Relaxed point defects in YAlO3 (Pnma)

Each is one defect in a periodic cell, named by the atoms that it adds and removes. Nearby atoms may have rearranged, and its site needn't be the most stable one. Unless it was free, the lattice is the bulk crystal's, which may come from another functional.

One interstitial Li atom (Al16LiO48Y16, charge -1), loosely relaxed in r2SCAN:
81
Lattice="0 0 10.36 -5.3256 -7.3779 5.18 5.3256 -7.3779 5.18" pbc="T T T"
O 0.093 -1.846 3.008
O 1.546 -4.039 3.653
O -1.091 -4.03 4.104
Y 0.256 -5.55 5.124
Al -2.659 -3.73 5.132
Al 2.63 -3.698 5.159
Y -0.303 -1.844 5.247
Al 2.618 -7.325 5.272
O -2.755 -5.548 5.572
O 2.552 -5.514 5.619
O 1.096 -3.394 6.214
O -4.215 -7.647 6.254
O 1.025 -7.594 6.261
O -1.555 -3.401 6.645
O -1.577 -7.692 6.705
O 3.75 -7.586 6.761
O -0.158 -5.512 7.369
Y -2.981 -9.223 7.633
Y 2.359 -9.222 7.64
Al 0.036 -3.714 7.725
Al -0.021 -7.356 7.772
Y -2.422 -5.507 7.806
Y 2.996 -5.496 7.842
O 0.148 -1.845 8.069
O 0.119 -9.223 8.187
O 1.573 -11.427 8.796
O -3.778 -7.03 8.832
O 1.572 -7.019 8.795
O 1.559 -3.991 8.823
O -1.127 -11.389 9.278
O -1.127 -7.058 9.278
O 4.236 -7.039 9.286
O -1.158 -3.92 9.268
O -2.613 -9.223 9.871
O 2.75 -9.223 9.906
Y 0.278 -12.933 10.286
Al -2.696 -7.37 10.34
Al 2.666 -7.338 10.312
Y 0.277 -5.514 10.285
Y -0.429 -9.22 10.358
Y -0.345 -1.844 10.459
O -2.772 -5.554 10.797
O 2.569 -5.52 10.752
O 1.012 -10.828 11.285
O 1.013 -7.618 11.286
O -4.23 -7.675 11.393
O 1.112 -3.421 11.435
Li 1.788 -9.224 11.532
O 3.771 -7.666 11.826
O -1.594 -10.724 11.86
O -1.592 -7.723 11.861
O -1.575 -3.484 11.939
O -0.072 -12.875 12.52
O -0.071 -5.574 12.522
Al 0.07 -11.02 12.918
Y -2.937 -9.221 12.912
Al -5.289 -7.354 12.904
Al 0.072 -7.429 12.921
Al 0.005 -14.732 12.954
Y -2.331 -5.576 13.02
Y 2.906 -5.562 12.985
Al 0.005 -3.716 12.953
O 0.146 -9.224 13.321
Y 3.13 -9.223 13.455
O -3.766 -7.077 14.002
O 1.564 -11.381 14.057
O 1.567 -7.063 14.057
O 4.169 -7.148 14.45
O -1.094 -11.364 14.452
O -1.093 -7.082 14.454
O -2.52 -9.223 15.128
Y 0.256 -12.899 15.484
Al -2.654 -11.057 15.539
Y -0.196 -9.222 15.544
Al -2.654 -7.389 15.539
Al 2.618 -11.12 15.63
O 2.577 -9.223 15.568
O 1.026 -10.852 16.623
O -1.574 -10.754 17.063
O -0.156 -12.933 17.729
Al -0.021 -11.091 18.134

One interstitial Li atom (Al16LiO48Y16, charge -3), loosely relaxed in r2SCAN:
81
Lattice="0 0 10.36 -5.3256 -7.3779 5.18 5.3256 -7.3779 5.18" pbc="T T T"
Al -0.06 -3.728 2.617
O 0.05 -1.834 2.956
O 1.47 -3.955 3.71
O -1.253 -4.188 3.97
Al -2.614 -3.68 5.147
Al -2.764 -7.388 5.196
Al 2.668 -7.368 5.185
Y 0.031 -6.119 5.164
Li -0.04 -3.674 5.209
Al 2.577 -3.674 5.209
Y -0.063 -1.23 5.194
O -2.764 -5.546 5.646
O 2.489 -5.52 5.612
O -4.206 -7.685 6.342
O 1.223 -7.742 6.387
O 1.223 -3.173 6.397
O 3.807 -7.717 6.624
O -1.492 -7.642 6.607
O -1.492 -3.394 6.641
O -0.088 -5.521 7.398
Y -2.974 -9.228 7.688
Y 2.431 -9.242 7.718
Al 5.27 -7.352 7.73
Al -0.027 -11.048 7.765
Al 0.019 -7.379 7.81
Y 2.856 -5.489 7.817
Al 0.026 -3.63 7.755
Y -2.391 -5.515 7.852
O 0.098 -9.214 8.208
O 0.083 -1.776 8.249
O 1.488 -11.382 8.888
O -3.87 -7.094 8.937
O 1.482 -7.014 8.914
O 1.492 -4.015 8.912
O 4.065 -6.99 9.149
O -1.156 -7.043 9.204
O -1.124 -3.956 9.245
O -1.17 -11.35 9.278
O -2.593 -9.189 9.893
O 2.802 -9.212 9.922
Y 0.232 -12.831 10.312
Y 0.216 -5.504 10.278
Y -0.264 -9.279 10.408
Al 2.625 -7.366 10.352
Al -2.601 -7.349 10.352
Al 2.632 -3.687 10.379
Y -0.249 -1.855 10.452
O -2.67 -5.509 10.7
O 2.529 -5.523 10.817
O 1.143 -10.764 11.438
O 1.163 -7.753 11.43
O 1.081 -3.412 11.478
O -1.397 -7.78 11.686
O -1.515 -10.729 11.824
O -3.901 -7.523 11.766
O -1.533 -3.347 11.815
O 3.768 -7.631 11.9
O -0.132 -12.895 12.514
O -0.123 -5.587 12.482
Y 2.448 -9.238 12.841
Al -0.004 -11.063 12.949
Al 0 -7.427 12.862
Y -2.824 -9.144 12.951
Y -2.524 -5.602 12.962
Y 2.855 -5.498 13.06
O 0.148 -9.243 13.325
O 1.539 -11.377 14.021
O 1.526 -7.104 14
O -1.452 -7.24 14.146
O -3.961 -6.953 14.219
O -1.221 -11.348 14.379
O 4.131 -6.977 14.466
O 2.769 -9.211 15.084
O -2.709 -9.229 15.216
Y 0.192 -12.884 15.508
Al 2.654 -11.05 15.526
Y -0.236 -9.213 15.564
O 1.175 -10.752 16.69
O -1.575 -10.742 17.06
O -0.167 -12.871 17.749
Al -0.024 -14.691 18.216

One interstitial Li atom (Al16LiO48Y16, charge -2, atomic moments summing to 0.9 μB), loosely relaxed in r2SCAN:
81
Lattice="0 0 10.36 -5.3256 -7.3779 5.18 5.3256 -7.3779 5.18" pbc="T T T"
O 0.041 -1.839 2.949
O 1.47 -3.963 3.706
O -1.233 -4.212 3.995
Al -2.749 -7.382 5.189
Al 2.664 -7.376 5.182
Y 0.06 -6.056 5.161
Al -2.62 -3.682 5.152
Al 2.576 -3.679 5.212
Li -0.076 -3.623 5.226
Y -0.071 -1.227 5.189
O 2.455 -5.527 5.616
O -2.771 -5.543 5.657
O 1.183 -7.765 6.344
O -4.211 -7.7 6.319
O 1.204 -3.174 6.385
O -1.483 -7.655 6.599
O 3.779 -7.708 6.639
O -1.505 -3.402 6.658
O -0.084 -5.521 7.379
Y -2.993 -9.224 7.697
Y 2.428 -9.234 7.737
Al 5.27 -7.354 7.722
Al -0.029 -11.051 7.773
Al 0.018 -7.389 7.803
Y 2.882 -5.491 7.82
Al 0.027 -3.625 7.766
Y -2.382 -5.508 7.853
O 0.104 -9.22 8.207
O 0.097 -1.774 8.25
O 1.509 -11.381 8.869
O -3.854 -7.108 8.916
O 1.503 -7.03 8.885
O 1.521 -4.011 8.893
O -1.143 -7.047 9.207
O 4.076 -6.986 9.155
O -1.166 -11.355 9.294
O -1.102 -3.954 9.259
O -2.593 -9.194 9.901
O 2.81 -9.216 9.932
Y 0.248 -12.838 10.311
Al -2.594 -7.351 10.348
Y 0.233 -5.51 10.273
Y -0.281 -9.279 10.406
Al 2.625 -7.369 10.353
Al 2.635 -3.69 10.377
Y -0.277 -1.858 10.451
O -2.672 -5.506 10.682
O 2.518 -5.526 10.817
O 1.126 -10.752 11.43
O 1.149 -7.756 11.426
O 1.078 -3.395 11.464
O -1.416 -7.778 11.709
O -3.916 -7.499 11.748
O -1.567 -3.358 11.839
O -1.536 -10.741 11.852
O 3.762 -7.63 11.908
O -0.129 -12.898 12.51
O -0.127 -5.578 12.465
Y 2.43 -9.24 12.84
Y -2.861 -9.153 12.928
Al -0.009 -7.415 12.861
Y -2.516 -5.591 12.941
Al -0.002 -11.066 12.957
Al -0.063 -3.73 12.972
Y 2.865 -5.506 13.054
O 0.125 -9.237 13.356
O 1.56 -11.369 14
O 1.509 -7.095 14.011
O -1.389 -7.177 14.194
O -3.927 -6.958 14.196
O -1.166 -11.35 14.434
O 4.14 -6.982 14.48
O 2.769 -9.213 15.078
O -2.645 -9.227 15.185
Y 0.224 -12.925 15.516
Al 2.648 -11.048 15.519
Y -0.264 -9.258 15.583
O 1.139 -10.747 16.66
O -1.584 -10.733 17.071
O -0.176 -12.87 17.76
Al -0.024 -14.691 18.222

One interstitial Li atom (Al16LiO48Y16, atomic moments summing to 0.9 μB), loosely relaxed in r2SCAN:
81
Lattice="0 0 10.36 -5.3256 -7.3779 5.18 5.3256 -7.3779 5.18" pbc="T T T"
O 0.102 -1.845 2.997
O 1.546 -4.035 3.66
O -1.087 -4.038 4.11
Y 0.26 -5.56 5.128
Al -2.656 -3.736 5.119
Al 2.625 -3.703 5.17
Y -0.296 -1.846 5.22
Al 2.626 -7.326 5.279
O -2.764 -5.553 5.571
O 2.542 -5.518 5.626
O -4.224 -7.679 6.247
O 1.085 -3.376 6.228
O 1.03 -7.627 6.26
O -1.58 -7.697 6.697
O -1.581 -3.369 6.659
O 3.76 -7.609 6.76
O -0.169 -5.513 7.362
Y 2.346 -9.224 7.649
Y -2.959 -9.224 7.664
Al 0.032 -3.715 7.735
Al -0.026 -7.36 7.769
Y -2.427 -5.513 7.802
Y 2.995 -5.489 7.837
O 0.119 -1.845 8.131
O 0.102 -9.223 8.193
O 1.57 -11.432 8.789
O -3.778 -7.033 8.838
O 1.571 -7.014 8.788
O 1.554 -3.999 8.828
O -1.132 -11.394 9.28
O -1.131 -7.053 9.281
O 4.24 -7.031 9.292
O -1.152 -3.906 9.279
O -2.619 -9.223 9.895
O 2.763 -9.223 9.882
Y 0.275 -12.917 10.285
Al -2.701 -7.366 10.35
Al 2.67 -7.333 10.299
Y 0.276 -5.529 10.285
Y -0.436 -9.223 10.362
Al -2.7 -3.743 10.459
Y -0.311 -1.845 10.498
O -2.783 -5.551 10.805
O 2.562 -5.516 10.75
O 1.023 -10.82 11.28
O 1.022 -7.627 11.279
O -4.242 -7.693 11.407
O 1.103 -3.389 11.428
Li 1.806 -9.223 11.473
O 3.744 -7.699 11.84
O -1.587 -10.726 11.865
O -1.588 -7.721 11.867
O -1.564 -3.46 11.938
O -0.063 -12.877 12.522
O -0.062 -5.57 12.522
Al 0.078 -11.019 12.915
Y -2.947 -9.224 12.897
Al -5.293 -7.353 12.915
Al 0.078 -7.428 12.915
Al 0.009 -14.73 12.957
Y -2.33 -5.579 13.016
Y 2.899 -5.555 12.981
Al 0.009 -3.716 12.958
O 0.2 -9.223 13.314
Y 3.077 -9.224 13.426
O -3.77 -7.069 14.006
O 1.584 -11.369 14.052
O 1.585 -7.076 14.051
O -1.086 -11.356 14.447
O -1.085 -7.09 14.449
O 4.175 -7.162 14.46
O -2.535 -9.223 15.109
Y 0.259 -12.885 15.488
Al -2.658 -11.053 15.533
Y -0.235 -9.224 15.538
O 2.632 -9.223 15.541
Al -2.658 -7.393 15.533
O 1.032 -10.82 16.622
O -1.578 -10.75 17.055
O -0.169 -12.934 17.722
Al -0.026 -11.086 18.129

One interstitial Li atom (Al40LiO120Y40, charge +1), relaxed in r2SCAN:
201
Lattice="5.3256 7.3779 -10.36 5.3256 -7.3779 -10.36 -10.6512 7.3779 -5.18" pbc="T T T"
Y 2.361 5.495 -23.345
Al -0.025 7.358 -23.307
O 0.092 5.517 -22.873
O 4.229 3.37 -21.796
O -1.106 7.692 -21.786
O 2.786 5.532 -21.142
Y 5.614 1.843 -20.801
Al 2.671 3.688 -20.723
Y -0.281 5.539 -20.661
Al -2.66 7.372 -20.717
O 7.885 1.843 -20.296
O -2.762 9.22 -20.287
O 1.101 4.012 -19.662
O 1.106 7.051 -19.643
O 9.075 -0.333 -19.2
O -1.556 4.008 -19.188
O 3.78 4.005 -19.204
O -1.551 7.052 -19.196
O 5.257 1.844 -18.572
O -0.085 1.854 -18.508
O -0.104 9.221 -18.548
Al -0.004 3.719 -18.155
Y -2.941 5.538 -18.187
Y 2.4 5.54 -18.198
Al 5.351 -0.014 -18.136
Y 3.027 1.843 -18.116
Y 8.258 1.84 -18.073
Al 5.358 3.7 -18.136
Al 0.008 7.373 -18.121
Y -2.379 9.215 -18.063
Y -2.376 1.845 -18.048
O 0.127 5.528 -17.687
O 1.616 0.343 -17.08
O 6.898 0.314 -17.061
O 1.648 3.402 -17.11
O 6.906 3.376 -17.064
O -3.761 7.695 -17.06
O 1.573 7.7 -17.063
O -3.767 10.726 -17.063
O -3.758 3.348 -17.037
O 4.258 0.311 -16.619
O -1.076 3.358 -16.578
O 4.277 3.382 -16.619
O -1.096 7.691 -16.605
O -1.097 10.742 -16.606
O -1.083 0.376 -16.519
O 8.101 -1.854 -15.963
O 2.798 -1.847 -15.975
O -2.556 5.528 -15.969
O 2.82 5.546 -15.982
Y 0.566 1.963 -15.809
Al -2.829 -0.124 -15.572
Y 5.614 1.839 -15.6
Y -5.094 1.854 -15.587
Y -5.046 9.216 -15.601
Y 0.287 9.219 -15.605
Y 5.071 -1.859 -15.483
Al 2.712 -0.021 -15.544
Al -2.675 3.685 -15.515
Al 2.762 3.734 -15.549
Y -0.294 5.536 -15.468
Y 5.088 5.556 -15.491
Al -2.664 7.376 -15.54
Al 2.676 7.381 -15.544
Al -2.667 11.052 -15.545
O 2.671 1.858 -15.134
O -2.776 9.216 -15.11
O -2.856 1.807 -15.038
Li -1.253 1.131 -14.811
O 6.438 -3.373 -14.457
O -4.277 -0.381 -14.474
O 1.115 -0.302 -14.489
O 6.436 -0.327 -14.469
O -4.233 4.019 -14.453
O 1.13 3.987 -14.517
O 6.443 4.012 -14.472
O 1.109 7.048 -14.479
O -4.226 7.056 -14.467
O -4.232 11.378 -14.474
O 3.772 -3.368 -14.023
O -1.611 -0.386 -14.023
O 3.78 -0.332 -14.021
O -1.579 4.026 -14.014
O 3.793 4.03 -14.021
O -1.563 7.054 -14.019
O 3.77 7.056 -14.021
O -1.567 11.391 -14.024
O -0.19 1.826 -13.52
O -5.436 1.838 -13.365
O 5.223 1.842 -13.385
O -5.443 9.219 -13.381
O -0.11 9.221 -13.386
Y 2.395 -1.85 -13.019
Al 5.335 -0.005 -12.951
Al -0.015 3.662 -12.992
Al 5.335 3.685 -12.953
Y -2.952 5.548 -13.01
Y 2.385 5.534 -13.024
Al 0.003 7.373 -12.96
Al 5.329 -3.693 -12.945
Al 0.011 0 -12.946
Y 2.965 1.838 -12.888
Al -5.346 3.701 -12.945
Al -5.33 7.384 -12.945
Y -2.38 9.218 -12.891
Al -5.334 11.053 -12.948
Y -2.474 1.887 -12.744
O 0.119 -1.836 -12.528
O 5.447 -1.85 -12.514
O -5.23 5.543 -12.515
O 0.118 5.514 -12.548
O 5.444 5.527 -12.515
O 1.562 -4.011 -11.884
O -3.789 0.297 -11.87
O 1.547 0.345 -11.893
O 1.536 3.33 -11.912
O -3.764 7.7 -11.876
O 1.558 7.695 -11.886
O -3.762 10.743 -11.882
O -3.802 3.402 -11.842
O -1.112 0.347 -11.45
O 4.221 -4.003 -11.431
O 4.221 0.324 -11.436
O -1.114 3.345 -11.445
O -6.433 3.368 -11.429
O 4.214 3.358 -11.437
O -6.423 7.703 -11.414
O -1.096 7.691 -11.436
O 4.215 7.688 -11.428
O -6.427 10.733 -11.423
O 2.773 -1.836 -10.8
O -2.543 5.536 -10.787
O 2.751 5.516 -10.805
Al 2.661 -3.682 -10.364
Al -2.669 -0.01 -10.351
Al 2.661 0.003 -10.365
Y -5.087 1.842 -10.397
Y 0.278 1.844 -10.405
Al -7.978 3.686 -10.363
Al 2.645 3.673 -10.372
Al -2.656 7.376 -10.363
Al 2.657 7.37 -10.365
Y -5.043 9.222 -10.408
Al -7.984 11.059 -10.354
Y -0.264 -1.846 -10.3
Y 5.047 -1.839 -10.298
Al -2.673 3.709 -10.334
Y -5.594 5.537 -10.296
Y -0.264 5.53 -10.321
Y 5.005 5.492 -10.305
Al -7.979 7.391 -10.349
O -2.792 1.848 -9.957
O 2.546 1.842 -9.936
O -8.095 9.223 -9.909
O -2.766 9.223 -9.941
O 1.113 -3.358 -9.297
O 1.104 -0.314 -9.299
O -4.219 4.028 -9.266
O 1.094 3.998 -9.305
O 1.105 7.046 -9.299
O -4.223 7.062 -9.284
O 3.764 -3.364 -8.845
O -1.553 -0.314 -8.85
O 3.763 -0.317 -8.841
O -6.869 4.011 -8.84
O -1.557 4.008 -8.844
O 3.754 3.999 -8.846
O -6.881 7.074 -8.8
O -1.55 7.065 -8.843
O -0.111 1.845 -8.202
Y -8.276 5.511 -7.873
Y 2.402 -1.836 -7.822
Al 0.009 0.007 -7.773
Al -5.319 3.696 -7.754
Al 0.004 3.685 -7.772
Y -2.926 5.539 -7.829
Y 2.389 5.52 -7.826
Al -5.317 7.376 -7.753
Y -2.383 1.845 -7.712
Y 2.939 1.842 -7.712
O 0.131 -1.834 -7.352
O 0.123 5.523 -7.346
O -5.201 5.553 -7.309
O 1.568 0.326 -6.695
O -3.758 3.367 -6.697
O 1.564 3.36 -6.697
O -9.106 7.696 -6.707
O -1.091 0.332 -6.254
O -1.097 3.362 -6.253
O -7.889 5.505 -5.653
O 2.782 -1.835 -5.587
Y 0.28 1.848 -5.234
Al -2.655 3.688 -5.182
Y -5.611 5.531 -5.101
O -2.772 1.844 -4.751
O 1.111 -0.318 -4.102
O -4.218 4.018 -4.112
O -0.116 1.842 -3.012
Al -0.01 -0.006 -2.587
Al -5.323 3.689 -2.596
Y -2.385 1.842 -2.534
